Relaxed structures: P31c Si3N4(10-10) on R3c BiFeO3(11-20)

1 cell of Si3N4(10-10) on 1 of BiFeO3(11-20), with [0001] along [1-10-1]; the film is strained by +1.8% and −0.5% in the plane and −0.4% along its normal. The learned potential PET-MAD placed the film on the substrate, for up to three pairs of terminations. DFT then relaxed up to 6 Å on each side of the interface, with the rest of the substrate held and the rest of the film rigid, and the same atoms of each slab alone.

The interface (14 Bi, 14 Fe, 48 N, 42 O and 36 Si atoms), relaxed in r2SCAN+rVV10:
154
Lattice="5.5861 0 0 0.056 7.88 0 0 0 53.76" pbc="T T F"
O 4.912 6.392 7.194
O 4.063 2.025 7.364
O 0.681 3.94 7.838
Bi 3.659 0.005 8.078
Bi 2.898 3.822 8.31
Fe 0.043 2.312 8.507
Fe 0.363 5.732 8.51
O 0.051 0.487 8.85
O 2.006 5.811 9.441
O 1.801 2.571 9.726
O 4.423 2.894 9.841
O 4.821 5.988 10.055
O 3.378 0.286 10.736
Fe 3.067 2.179 11.134
Fe 3.048 6.154 11.068
Bi 5.575 0.065 11.177
Bi 5.564 4.093 11.31
O 3.353 4.306 11.636
O 4.871 2.115 12.319
O 1.758 6.572 12.435
O 4.549 6.59 12.662
O 2.11 2.106 12.809
O 0.609 4.245 13.549
Bi 2.832 0.027 13.933
Fe 0.333 2.194 13.933
Bi 2.86 3.967 13.933
Fe 0.361 6.134 13.933
O 0.581 0.304 14.317
O 2.138 6.046 15.057
O 4.521 2.65 15.204
O 1.728 2.65 15.441
O 4.931 6.046 15.588
O 3.374 0.304 16.328
Bi 0.039 0.027 16.712
Fe 3.126 2.194 16.712
Bi 0.067 3.967 16.712
Fe 3.154 6.134 16.712
O 3.402 4.245 17.096
O 4.903 2.106 17.836
O 1.756 6.59 17.983
O 4.549 6.59 18.22
O 2.11 2.106 18.367
O 0.609 4.245 19.107
Bi 2.832 0.027 19.491
Fe 0.333 2.194 19.491
Bi 2.86 3.967 19.491
Fe 0.361 6.134 19.491
O 0.581 0.304 19.875
O 2.138 6.046 20.615
O 4.549 2.617 20.745
O 1.738 2.631 20.997
O 4.9 6.086 21.079
O 3.349 0.305 21.989
Bi 0.077 3.944 22.144
Fe 3.093 6.175 22.267
Bi 5.554 7.851 22.285
Fe 3.06 2.245 22.411
O 3.462 4.247 22.406
O 4.864 2.17 23.375
O 1.776 5.931 23.64
O 4.638 6.351 23.707
O 1.97 2.634 23.947
Bi 3.2 4.557 24.741
Fe 0.455 2.061 24.905
Fe 0.468 6.439 25.102
O 0.631 0.33 25.318
O 5.369 3.355 26.015
O 1.871 5.513 26.185
O 4.731 5.788 26.364
Bi 3.217 0.388 27.139
Si 5.009 4.403 27.233
Si 2.188 5.228 27.792
N 3.458 4.051 27.925
N 4.606 1.589 28.444
N 1.934 1.696 28.407
N 0.686 4.594 28.35
N 2.623 6.732 28.436
Si 3.298 2.596 28.904
Si 0.486 1.508 29.325
Si 0.533 4.505 30.069
Si 2.169 7.037 30.066
N 0.642 7.848 30.194
N 0.494 2.843 30.532
N 3.293 2.919 30.597
N 1.931 5.384 30.61
N 4.732 5.373 30.598
N 3.442 7.873 30.886
Si 4.969 7.041 31.092
Si 3.319 4.544 31.17
Si 3.304 1.549 31.672
Si 0.511 2.547 32.245
N 1.925 1.649 32.684
N 4.728 1.592 32.662
N 5.298 6.801 32.778
N 3.448 4.589 32.887
N 0.64 4.037 33.177
Si 4.972 5.215 33.432
Si 4.941 0.292 33.801
Si 2.176 4.236 33.995
Si 2.149 1.278 34.367
N 3.404 0.098 34.617
N 0.622 0.642 34.931
N 2.461 2.861 35.016
N 1.963 5.534 35.141
N 4.752 5.589 35.117
Si 3.335 6.501 35.535
Si 0.542 5.471 36.135
Si 0.506 0.573 36.663
Si 2.145 3.08 36.703
N 0.624 3.915 36.934
N 1.923 1.42 37.219
N 0.54 6.814 37.238
N 3.338 6.814 37.24
N 4.716 1.422 37.257
N 3.417 3.916 37.544
Si 3.301 0.573 37.813
Si 4.938 3.08 37.774
Si 3.334 5.471 38.343
Si 0.542 6.499 38.941
N 4.757 5.529 39.336
N 1.96 5.591 39.363
N 3.417 0.644 39.546
N 5.256 2.857 39.46
N 0.612 0.097 39.858
Si 4.944 1.275 40.113
Si 4.969 4.232 40.481
Si 2.148 0.296 40.675
Si 2.177 5.218 41.047
N 3.432 4.038 41.297
N 0.65 4.582 41.611
N 2.489 6.801 41.696
N 1.931 1.596 41.768
N 4.729 1.62 41.788
Si 3.311 2.53 42.168
Si 0.538 1.521 42.791
Si 0.569 4.5 43.329
Si 2.205 7.043 43.43
N 0.665 0.066 43.734
N 3.291 2.836 43.846
N 0.567 2.862 43.858
N 1.996 5.347 43.85
N 4.86 5.199 44.175
Si 3.356 4.467 44.33
N 3.436 7.839 44.35
Si 3.284 1.542 45.013
Si 5.12 7.695 45.051
Si 0.459 2.448 45.529
N 4.793 1.419 45.779
Si 5.111 5.255 45.983
N 2.061 2.022 46.14
N 3.483 4.529 46.15
N 5.551 6.753 46.337
N 0.55 3.953 46.471
Si 2.19 3.645 46.612

The strained slab of P31c Si3N4(10-10) alone (48 N and 36 Si atoms), relaxed in r2SCAN+rVV10:
84
Lattice="5.5861 0 0 0.056 7.88 0 0 0 32" pbc="T T F"
Si 4.974 3.667 6.603
N 3.338 3.974 6.756
N 2.744 6.767 6.882
N 4.846 2.046 7.089
N 0.677 4.546 7.073
Si 2.301 5.267 7.248
N 1.994 1.436 7.448
Si 3.247 2.47 7.698
Si 0.482 1.558 8.212
Si 2.319 7.71 8.17
Si 0.543 4.471 8.89
N 0.635 7.851 8.868
N 2.056 5.203 9.049
N 0.491 2.843 9.391
N 3.359 2.874 9.376
N 4.777 5.357 9.377
N 3.457 0.083 9.479
Si 4.99 7.052 9.785
Si 3.356 4.513 9.905
Si 3.33 1.529 10.44
Si 0.518 2.531 11.066
N 1.938 1.628 11.453
N 4.722 1.603 11.468
N 5.266 6.813 11.509
N 3.427 4.61 11.628
N 0.641 4.041 11.941
Si 4.973 5.22 12.196
Si 4.941 0.296 12.564
Si 2.176 4.241 12.758
Si 2.15 1.282 13.131
N 3.404 0.103 13.38
N 0.622 0.647 13.695
N 2.461 2.866 13.779
N 1.963 5.538 13.905
N 4.752 5.593 13.88
Si 3.336 6.506 14.298
Si 0.542 5.476 14.898
Si 0.506 0.577 15.427
Si 2.145 3.085 15.467
N 0.624 3.92 15.698
N 1.923 1.425 15.983
N 4.716 1.427 16.021
N 0.54 6.819 16.002
N 3.338 6.819 16.003
N 3.417 3.92 16.308
Si 4.938 3.084 16.538
Si 3.301 0.577 16.577
Si 3.334 5.476 17.107
Si 0.542 6.504 17.705
N 4.757 5.534 18.099
N 1.96 5.595 18.127
N 5.256 2.861 18.224
N 3.418 0.648 18.31
N 0.613 0.101 18.622
Si 4.944 1.279 18.877
Si 4.969 4.236 19.245
Si 2.148 0.301 19.439
Si 2.178 5.222 19.811
N 3.432 4.043 20.061
N 0.65 4.587 20.375
N 1.931 1.6 20.532
N 2.489 6.806 20.46
N 4.729 1.624 20.552
Si 3.311 2.534 20.932
Si 0.538 1.526 21.555
Si 0.569 4.505 22.093
Si 2.205 7.048 22.193
N 0.666 0.071 22.497
N 3.291 2.841 22.609
N 0.567 2.866 22.622
N 1.996 5.351 22.614
N 4.861 5.204 22.939
Si 3.356 4.471 23.093
N 3.436 7.844 23.114
Si 3.285 1.546 23.776
Si 5.121 7.7 23.815
Si 0.459 2.453 24.293
N 4.793 1.424 24.543
Si 5.111 5.259 24.747
N 2.061 2.026 24.904
N 3.483 4.534 24.914
N 5.551 6.758 25.101
N 0.55 3.957 25.235
Si 2.19 3.649 25.376

The interface (14 Bi, 14 Fe, 48 N, 42 O and 36 Si atoms), relaxed in r2SCAN+rVV10:
154
Lattice="5.5861 0 0 0.056 7.88 0 0 0 53.76" pbc="T T F"
O 4.912 6.392 7.158
O 4.063 2.025 7.328
O 0.681 3.94 7.802
Bi 3.659 0.005 8.041
Bi 2.898 3.822 8.274
Fe 0.043 2.312 8.47
Fe 0.363 5.732 8.474
O 0.051 0.487 8.813
O 2.006 5.811 9.405
O 1.801 2.571 9.689
O 4.423 2.894 9.805
O 4.821 5.988 10.018
O 3.378 0.286 10.7
Fe 3.048 6.154 11.032
Bi 5.575 0.065 11.14
Fe 3.067 2.179 11.098
Bi 5.564 4.093 11.274
O 3.353 4.306 11.6
O 4.871 2.115 12.282
O 1.758 6.572 12.399
O 4.549 6.59 12.626
O 2.11 2.106 12.772
O 0.609 4.245 13.513
Bi 2.832 0.027 13.897
Fe 0.333 2.194 13.897
Bi 2.86 3.967 13.897
Fe 0.361 6.134 13.897
O 0.581 0.304 14.28
O 2.138 6.046 15.021
O 4.521 2.65 15.168
O 1.728 2.65 15.405
O 4.931 6.046 15.551
O 3.374 0.304 16.292
Bi 0.039 0.027 16.676
Fe 3.126 2.194 16.676
Bi 0.067 3.967 16.676
Fe 3.154 6.134 16.676
O 3.402 4.245 17.059
O 4.903 2.106 17.8
O 1.756 6.59 17.947
O 4.549 6.59 18.184
O 2.11 2.106 18.331
O 0.609 4.245 19.071
Bi 2.832 0.027 19.455
Fe 0.333 2.194 19.455
Bi 2.86 3.967 19.455
Fe 0.361 6.134 19.455
O 0.581 0.304 19.839
O 2.138 6.046 20.579
O 4.517 2.622 20.737
O 1.724 2.642 20.921
O 4.951 6.054 21.115
O 3.348 0.331 21.831
Bi 0.087 0.011 22.234
Fe 3.079 2.244 22.203
Fe 3.145 6.16 22.206
Bi 5.572 3.934 22.27
O 3.384 4.249 22.538
O 4.797 2.021 23.452
O 1.797 6.635 23.557
O 4.574 6.599 23.643
O 1.922 2.255 23.875
Bi 3.015 0.373 24.623
O 0.075 4.248 24.58
Bi 2.417 4.291 24.911
Fe 5.508 2.377 25.315
Fe 5.236 5.958 25.264
O 5.373 0.474 26.012
O 3.801 2.796 26.135
O 3.785 5.789 26.523
N 2.323 0.613 26.648
N 1.005 6.03 26.596
N 1.278 3.241 26.684
Si 2.619 2.199 27.127
Si 0.961 7.687 27.053
Si 0.997 4.683 27.653
Si 3.767 5.661 28.166
N 5.168 4.732 28.624
N 2.391 4.752 28.669
N 2.908 2.062 28.789
N 0.997 7.813 28.794
N 3.844 7.164 29.067
Si 2.524 0.458 29.36
Si 2.585 3.442 29.786
Si 5.353 7.381 29.93
Si 5.377 4.413 30.321
N 1.045 3.237 30.587
N 3.858 3.772 30.893
N 0.085 6.006 30.95
N 2.301 0.814 31.056
N 5.095 0.791 31.083
Si 0.895 1.741 31.479
Si 3.679 0.721 32.08
Si 3.718 3.708 32.609
Si 5.357 6.215 32.649
N 3.836 7.05 32.879
N 0.908 2.069 33.185
N 3.696 2.069 33.183
N 2.342 4.557 33.203
N 5.135 4.555 33.165
N 1.043 7.051 33.489
Si 2.564 6.215 33.719
Si 0.927 3.708 33.758
Si 0.904 0.726 34.288
Si 3.698 1.754 34.886
N 2.327 0.784 35.281
N 5.116 0.846 35.309
N 2.882 5.992 35.406
N 1.044 3.779 35.491
N 3.825 3.232 35.803
Si 2.57 4.41 36.058
Si 2.595 7.367 36.427
Si 5.36 3.431 36.62
Si 5.333 0.472 36.993
N 1.058 7.173 37.242
N 0.059 2.056 37.641
N 3.862 7.717 37.557
N 2.35 4.784 37.742
N 5.148 4.729 37.767
Si 0.933 5.696 38.16
Si 3.726 4.666 38.761
Si 5.329 2.276 39.329
Si 3.746 7.648 39.289
N 3.808 3.11 39.56
N 5.107 0.615 39.845
N 2.314 0.617 39.883
N 0.936 6.009 39.865
N 3.724 6.009 39.864
N 1.015 3.111 40.17
Si 2.536 2.275 40.4
Si 0.955 7.648 40.439
Si 0.932 4.666 40.969
Si 3.751 5.7 41.561
N 2.378 4.721 41.938
N 5.167 4.798 42.004
N 2.85 2.031 42.083
N 1.049 7.683 42.175
N 3.881 7.177 42.468
Si 2.542 0.419 42.688
Si 2.608 3.437 43.067
Si 5.372 7.403 43.382
Si 5.36 4.453 43.698
N 1.073 3.278 43.943
N 3.838 3.797 44.186
N 2.292 0.698 44.347
N 5.596 6.017 44.422
N 5.094 0.926 44.49
Si 0.984 1.722 44.613
Si 3.565 0.793 45.583
Si 3.759 3.52 45.91
Si 4.785 6.032 45.987
N 2.947 2.179 46.36
N 3.86 7.275 46.412
N 4.791 4.524 46.656

The strained slab of P31c Si3N4(10-10) alone (48 N and 36 Si atoms), relaxed in r2SCAN+rVV10:
84
Lattice="5.5861 0 0 0.056 7.88 0 0 0 33.6" pbc="T T F"
N 1.55 0.63 6.633
N 1.085 3.46 6.805
N 5.398 6.125 7.247
Si 1.796 2.115 7.337
Si 0.718 7.511 7.535
Si 0.837 4.713 7.84
Si 4.028 5.72 8.496
N 2.449 4.917 8.74
N 2.68 2.068 8.858
N 5.158 4.536 9.031
N 1.075 7.703 9.2
N 3.925 7.247 9.377
Si 2.56 0.496 9.647
Si 2.598 3.519 9.906
Si 5.404 7.383 10.318
Si 5.382 4.359 10.682
N 1.119 3.273 10.886
N 3.826 3.74 11.166
N 2.378 0.873 11.33
N 0.071 5.981 11.28
N 5.166 0.808 11.428
Si 0.972 1.786 11.776
Si 3.719 0.745 12.387
Si 3.71 3.721 12.911
Si 5.349 6.229 12.95
N 3.828 7.063 13.181
N 0.899 2.082 13.487
N 3.688 2.082 13.485
N 2.333 4.57 13.505
N 5.126 4.568 13.466
N 1.034 7.064 13.791
Si 2.555 6.228 14.021
Si 0.918 3.721 14.06
Si 0.895 0.739 14.59
Si 3.69 1.767 15.188
N 2.318 0.797 15.582
N 5.107 0.859 15.61
N 2.873 6.005 15.707
N 1.035 3.792 15.793
N 3.816 3.245 16.105
Si 2.562 4.423 16.36
Si 2.587 7.38 16.728
Si 5.352 3.444 16.922
Si 5.325 0.486 17.294
N 1.049 7.186 17.544
N 0.051 2.069 17.943
N 3.853 7.73 17.858
N 2.341 4.797 18.044
N 5.139 4.742 18.069
Si 0.925 5.709 18.462
Si 3.717 4.679 19.062
Si 5.321 2.289 19.631
Si 3.737 7.661 19.591
N 3.8 3.123 19.862
N 5.098 0.628 20.147
N 2.305 0.63 20.185
N 0.927 6.022 20.167
N 3.715 6.022 20.166
N 1.006 3.124 20.472
Si 2.527 2.288 20.702
Si 0.946 7.661 20.741
Si 0.923 4.679 21.271
Si 3.743 5.713 21.863
N 2.369 4.735 22.24
N 5.159 4.812 22.305
N 2.841 2.044 22.385
N 1.04 7.696 22.477
N 3.872 7.191 22.77
Si 2.533 0.432 22.99
Si 2.599 3.45 23.369
Si 5.363 7.416 23.684
Si 5.351 4.467 24
N 1.064 3.292 24.245
N 3.829 3.81 24.488
N 2.283 0.711 24.648
N 5.588 6.03 24.723
N 5.086 0.939 24.792
Si 0.975 1.735 24.915
Si 3.556 0.806 25.884
Si 3.75 3.534 26.212
Si 4.776 6.045 26.289
N 2.938 2.192 26.662
N 3.851 7.288 26.714
N 4.782 4.537 26.957

The interface (14 Bi, 14 Fe, 48 N, 42 O and 36 Si atoms), relaxed in r2SCAN+rVV10:
154
Lattice="5.5861 0 0 0.056 7.88 0 0 0 53.76" pbc="T T F"
O 1.236 6.651 7.101
O 1.953 2.045 7.457
Bi 2.511 0.028 8.1
O 0.556 4.12 8.104
Bi 2.807 3.88 8.355
Fe 0.474 5.918 8.593
Fe 0.45 2.299 8.717
O 0.591 0.458 9.027
O 2.131 5.901 9.6
O 4.46 2.699 9.697
O 1.821 2.822 10.023
O 4.902 6.094 10.038
O 3.373 0.312 10.862
Bi 0.006 0.077 11.243
Fe 3.163 2.195 11.223
Fe 3.128 6.19 11.184
Bi 5.613 4.102 11.323
O 3.432 4.306 11.641
O 4.884 2.174 12.346
O 1.757 6.551 12.508
O 4.549 6.59 12.708
O 2.11 2.106 12.854
O 0.609 4.245 13.595
Bi 2.832 0.027 13.979
Fe 0.333 2.194 13.979
Bi 2.86 3.967 13.979
Fe 0.361 6.134 13.979
O 0.581 0.304 14.362
O 2.138 6.046 15.103
O 4.521 2.65 15.25
O 1.728 2.65 15.487
O 4.931 6.046 15.633
O 3.374 0.304 16.374
Bi 0.039 0.027 16.758
Fe 3.126 2.194 16.758
Bi 0.067 3.967 16.758
Fe 3.154 6.134 16.758
O 3.402 4.245 17.141
O 4.903 2.106 17.882
O 1.756 6.59 18.029
O 4.549 6.59 18.266
O 2.11 2.106 18.413
O 0.609 4.245 19.153
Bi 2.832 0.027 19.537
Fe 0.333 2.194 19.537
Bi 2.86 3.967 19.537
Fe 0.361 6.134 19.537
O 0.581 0.304 19.921
O 2.138 6.046 20.661
O 4.527 2.626 20.804
O 1.737 2.663 20.981
O 4.965 6.036 21.226
O 3.375 0.265 21.949
Bi 0.056 4.005 22.227
Fe 3.107 2.199 22.27
Fe 3.11 6.131 22.335
Bi 0.095 7.848 22.377
O 3.43 4.254 22.591
O 4.76 2.083 23.519
O 1.726 6.539 23.618
O 1.918 2.067 23.753
O 4.611 6.586 23.944
O 0.798 4.224 24.612
Bi 2.878 0.196 24.888
Fe 0.446 2.399 24.912
Bi 3.112 3.952 25.109
Fe 0.412 5.993 25.313
O 0.793 0.013 26.015
O 2.315 5.648 26.253
N 5.189 2.299 26.605
O 2.385 2.499 26.578
N 4.873 5.075 26.711
N 3.922 7.699 26.755
Si 5.277 0.665 27.107
Si 3.585 6.124 27.215
Si 5.204 3.648 27.658
Si 2.44 2.664 28.219
N 1.029 3.591 28.657
N 3.82 3.577 28.704
N 5.242 0.525 28.844
N 3.313 6.264 28.873
N 2.384 1.163 29.12
Si 3.711 7.874 29.412
Si 3.639 4.873 29.843
Si 0.879 0.945 29.988
Si 0.838 3.911 30.361
N 5.177 5.087 30.642
N 2.361 4.54 30.942
N 0.55 2.32 31
N 1.134 7.532 31.135
N 3.934 7.526 31.112
Si 5.331 6.585 31.532
Si 2.55 7.606 32.131
Si 0.865 2.11 32.7
Si 2.504 4.618 32.659
N 2.386 1.276 32.93
N 1.088 3.77 33.215
N 2.526 6.257 33.234
N 5.314 6.257 33.236
N 3.88 3.769 33.253
N 5.18 1.275 33.54
Si 3.659 2.111 33.77
Si 5.296 4.618 33.809
Si 5.319 7.599 34.339
Si 2.524 6.572 34.937
N 3.895 7.542 35.331
N 1.107 7.48 35.359
N 3.341 2.334 35.456
N 5.179 4.547 35.542
N 2.398 5.094 35.854
Si 3.652 3.916 36.109
Si 3.627 0.959 36.477
Si 0.862 4.895 36.671
Si 0.889 7.853 37.044
N 5.165 1.152 37.293
N 2.361 0.609 37.608
N 0.577 6.27 37.692
N 3.873 3.542 37.793
N 1.075 3.597 37.818
Si 5.289 2.63 38.211
Si 2.497 3.66 38.811
Si 2.476 0.678 39.34
Si 0.893 6.05 39.38
N 2.414 5.216 39.611
N 2.498 2.317 39.914
N 5.286 2.317 39.916
N 1.116 7.71 39.896
N 3.908 7.709 39.934
N 5.207 5.215 40.221
Si 5.268 0.678 40.49
Si 3.687 6.051 40.451
Si 5.291 3.659 41.02
Si 2.471 2.626 41.612
N 3.845 3.604 41.989
N 1.055 3.527 42.054
N 3.373 6.295 42.134
N 5.174 0.643 42.226
N 2.342 1.148 42.519
Si 3.625 0.027 42.739
Si 3.614 4.889 43.118
Si 0.851 0.923 43.433
Si 0.863 3.872 43.749
N 5.15 5.047 43.994
N 2.385 4.529 44.237
N 3.931 7.628 44.397
N 0.626 2.309 44.472
N 1.128 7.4 44.541
Si 5.239 6.604 44.664
Si 2.658 7.533 45.633
Si 1.438 2.293 46.038
Si 2.464 4.805 45.961
N 3.276 6.147 46.411
N 2.363 1.051 46.463
N 1.431 3.802 46.706
